Relaxed structures: F-43m ZnTe(110) on I41/amd ZrSiO4(100)

3 cells of ZnTe(110) on 2 of ZrSiO4(100), with [001] along [001]; the film is strained by +2.3% and −1.6% in the plane and +0.2% along its normal. The learned potential PET-MAD placed the film on the substrate, for up to three pairs of terminations. DFT then relaxed up to 6 Å on each side of the interface, with the rest of the substrate held and the rest of the film rigid, and the same atoms of each slab alone.

The interface (96 O, 24 Si, 27 Te, 27 Zn and 24 Zr atoms), relaxed in r2SCAN+rVV10:
198
Lattice="5.9897 0 0 0 13.211 0 0 0 51.2" pbc="T T F"
O 4.749 3.301 6.602
O 5.731 6.604 6.6
O 4.749 9.906 6.602
O 5.731 13.209 6.6
O 3.387 1.187 7.646
O 1.107 2.111 7.645
O 1.106 4.492 7.644
O 3.385 5.413 7.643
O 3.387 7.793 7.646
O 1.107 8.716 7.645
O 1.106 11.097 7.644
O 3.385 12.019 7.643
Si 5.958 3.301 7.66
Si 4.524 6.603 7.66
Si 5.958 9.906 7.66
Si 4.524 13.208 7.66
Zr 3.065 3.301 7.821
Zr 1.425 6.603 7.82
Zr 3.065 9.906 7.821
Zr 1.425 13.209 7.82
O 4.981 3.302 9.008
O 5.503 6.604 9.007
O 4.981 9.907 9.008
O 5.503 13.209 9.007
O 1.899 -0.001 9.858
O 2.592 3.302 9.858
O 1.899 6.604 9.858
O 2.592 9.908 9.858
Si 2.987 -0.001 11.074
Zr 5.971 0 11.071
O 4.055 1.22 11.078
O 0.436 2.082 11.079
Si 1.505 3.302 11.075
Zr 4.512 3.303 11.071
O 0.436 4.522 11.079
O 4.056 5.385 11.079
Si 2.987 6.604 11.074
Zr 5.971 6.605 11.071
O 4.055 7.825 11.078
O 0.436 8.687 11.079
Si 1.505 9.907 11.075
Zr 4.512 9.908 11.071
O 0.436 11.127 11.079
O 4.056 11.99 11.079
O 1.922 0 12.293
O 2.571 3.303 12.293
O 1.922 6.606 12.293
O 2.571 9.908 12.293
O 5.565 0 13.159
O 4.917 3.303 13.159
O 5.565 6.606 13.159
O 4.917 9.908 13.159
Zr 1.497 0 14.378
Si 4.492 0 14.378
O 3.419 1.218 14.378
O 1.073 2.085 14.378
Si 0 3.303 14.378
Zr 2.995 3.303 14.378
O 1.073 4.521 14.378
O 3.419 5.387 14.378
Zr 1.497 6.606 14.378
Si 4.492 6.606 14.378
O 3.419 7.824 14.378
O 1.073 8.69 14.378
Si 0 9.908 14.378
Zr 2.995 9.908 14.378
O 1.073 11.126 14.378
O 3.419 11.993 14.378
O 5.565 0 15.596
O 4.917 3.303 15.596
O 5.565 6.606 15.596
O 4.917 9.908 15.596
O 1.922 0 16.462
O 2.571 3.303 16.462
O 1.922 6.606 16.462
O 2.571 9.908 16.462
Zr 0 0 17.68
Si 2.995 0 17.68
O 4.068 1.218 17.68
O 0.424 2.085 17.68
Si 1.497 3.303 17.68
Zr 4.492 3.303 17.68
O 0.424 4.521 17.68
O 4.068 5.387 17.68
Zr 0 6.606 17.68
Si 2.995 6.606 17.68
O 4.068 7.824 17.68
O 0.424 8.69 17.68
Si 1.497 9.908 17.68
Zr 4.492 9.908 17.68
O 0.424 11.126 17.68
O 4.068 11.993 17.68
O 1.922 0 18.898
O 2.571 3.303 18.898
O 1.922 6.606 18.898
O 2.571 9.908 18.898
O 5.565 0 19.765
O 4.917 3.303 19.765
O 5.565 6.606 19.765
O 4.917 9.908 19.765
Si 4.494 0.006 20.982
O 3.421 1.224 20.976
O 1.064 2.085 20.991
Zr 2.981 3.302 20.97
Si 5.983 3.302 20.985
O 1.064 4.52 20.992
O 3.421 5.381 20.976
Zr 1.506 6.613 20.99
Si 4.494 6.599 20.981
O 3.423 7.816 20.985
O 1.066 8.686 20.977
Zr 3 9.908 20.984
Si 5.986 9.908 20.991
O 1.066 11.13 20.977
O 3.424 12 20.985
Zr 1.506 13.203 20.991
O 5.571 0.014 22.201
O 4.884 3.302 22.192
O 5.571 6.591 22.201
O 4.905 9.907 22.202
O 2.569 9.907 23.02
O 2.571 3.3 23.062
O 1.943 6.609 23.075
O 1.943 13.206 23.076
O 0.383 2.099 24.208
Zr 4.438 3.301 24.23
O 0.385 4.505 24.201
O 0.431 8.694 24.241
O 0.43 11.118 24.244
O 4.017 1.233 24.29
Si 1.48 3.301 24.271
O 4.016 5.369 24.287
Zr 0.017 6.609 24.255
Si 2.978 6.625 24.348
Si 1.536 9.906 24.294
Zr 4.467 9.906 24.305
Zr 0.018 13.203 24.258
Si 2.978 13.187 24.349
O 4.134 7.78 24.37
O 4.135 12.033 24.368
O 2.676 9.907 25.432
O 2.495 3.3 25.533
O 1.853 6.743 25.504
O 1.856 13.064 25.506
Te 5.767 9.893 27.211
Te 5.663 1.17 27.254
Zn 1.375 3.287 27.272
Te 5.66 5.399 27.25
Zn 1.212 7.59 27.283
Zn 1.218 12.195 27.279
Te 2.79 7.692 29.348
Zn 4.27 9.889 29.338
Te 2.79 12.086 29.348
Zn 4.227 1.081 29.422
Te 2.781 3.284 29.442
Zn 4.228 5.486 29.422
Te 5.771 1.066 31.541
Zn 1.213 3.283 31.549
Te 5.771 5.501 31.541
Zn 1.258 7.701 31.509
Te 5.756 9.888 31.516
Zn 1.258 12.076 31.508
Zn 4.241 1.08 33.676
Te 2.764 3.283 33.676
Zn 4.241 5.484 33.676
Te 2.764 7.687 33.676
Zn 4.241 9.887 33.676
Te 2.764 12.09 33.676
Te 5.758 1.081 35.832
Zn 1.246 3.282 35.833
Te 5.758 5.485 35.832
Zn 1.246 7.686 35.833
Te 5.758 9.889 35.832
Zn 1.246 12.089 35.833
Zn 4.241 1.08 37.989
Te 2.764 3.283 37.988
Zn 4.241 5.484 37.989
Te 2.764 7.687 37.988
Zn 4.241 9.887 37.989
Te 2.764 12.09 37.988
Zn 1.236 3.288 40.117
Zn 1.236 7.691 40.117
Zn 1.236 12.095 40.117
Te 5.743 1.087 40.159
Te 5.743 5.491 40.159
Te 5.743 9.894 40.159
Te 2.768 3.295 42.269
Te 2.768 7.699 42.269
Te 2.768 12.103 42.269
Zn 4.255 1.093 42.367
Zn 4.255 5.496 42.367
Zn 4.255 9.9 42.367
Zn 0.779 3.296 43.924
Zn 0.779 7.699 43.924
Zn 0.779 12.103 43.924
Te 5.587 1.094 44.633
Te 5.587 5.498 44.633
Te 5.587 9.902 44.633

The strained slab of F-43m ZnTe(110) alone (27 Te and 27 Zn atoms), relaxed in r2SCAN+rVV10:
54
Lattice="5.9897 0 0 0 13.211 0 0 0 30.72" pbc="T T F"
Te 5.598 1.084 6.562
Te 5.596 5.487 6.559
Te 5.597 9.892 6.56
Zn 0.786 3.285 7.269
Zn 0.786 7.688 7.269
Zn 0.786 12.092 7.269
Zn 4.264 1.083 8.827
Zn 4.266 5.488 8.828
Zn 4.263 9.89 8.826
Te 2.778 3.286 8.925
Te 2.775 7.689 8.926
Te 2.776 12.093 8.925
Te 5.752 1.076 11.034
Te 5.751 5.478 11.033
Te 5.751 9.884 11.034
Zn 1.244 3.276 11.076
Zn 1.242 7.681 11.077
Zn 1.243 12.084 11.076
Zn 4.252 1.069 13.205
Te 2.774 3.272 13.204
Zn 4.252 5.473 13.205
Te 2.774 7.675 13.204
Zn 4.252 9.876 13.205
Te 2.774 12.079 13.204
Te 5.769 1.07 15.36
Zn 1.257 3.271 15.361
Te 5.769 5.474 15.36
Zn 1.257 7.674 15.361
Te 5.769 9.877 15.36
Zn 1.257 12.078 15.361
Zn 4.252 1.069 17.517
Te 2.774 3.272 17.517
Zn 4.252 5.473 17.517
Te 2.774 7.675 17.517
Zn 4.252 9.876 17.517
Te 2.774 12.079 17.517
Zn 1.246 3.276 19.645
Zn 1.246 7.68 19.645
Zn 1.246 12.084 19.645
Te 5.753 1.076 19.687
Te 5.753 5.479 19.687
Te 5.753 9.883 19.687
Te 2.779 3.284 21.797
Te 2.779 7.688 21.797
Te 2.779 12.091 21.797
Zn 4.266 1.081 21.895
Zn 4.266 5.485 21.895
Zn 4.266 9.889 21.895
Zn 0.79 3.284 23.452
Zn 0.79 7.688 23.452
Zn 0.79 12.092 23.452
Te 5.598 1.083 24.161
Te 5.598 5.487 24.161
Te 5.598 9.89 24.161
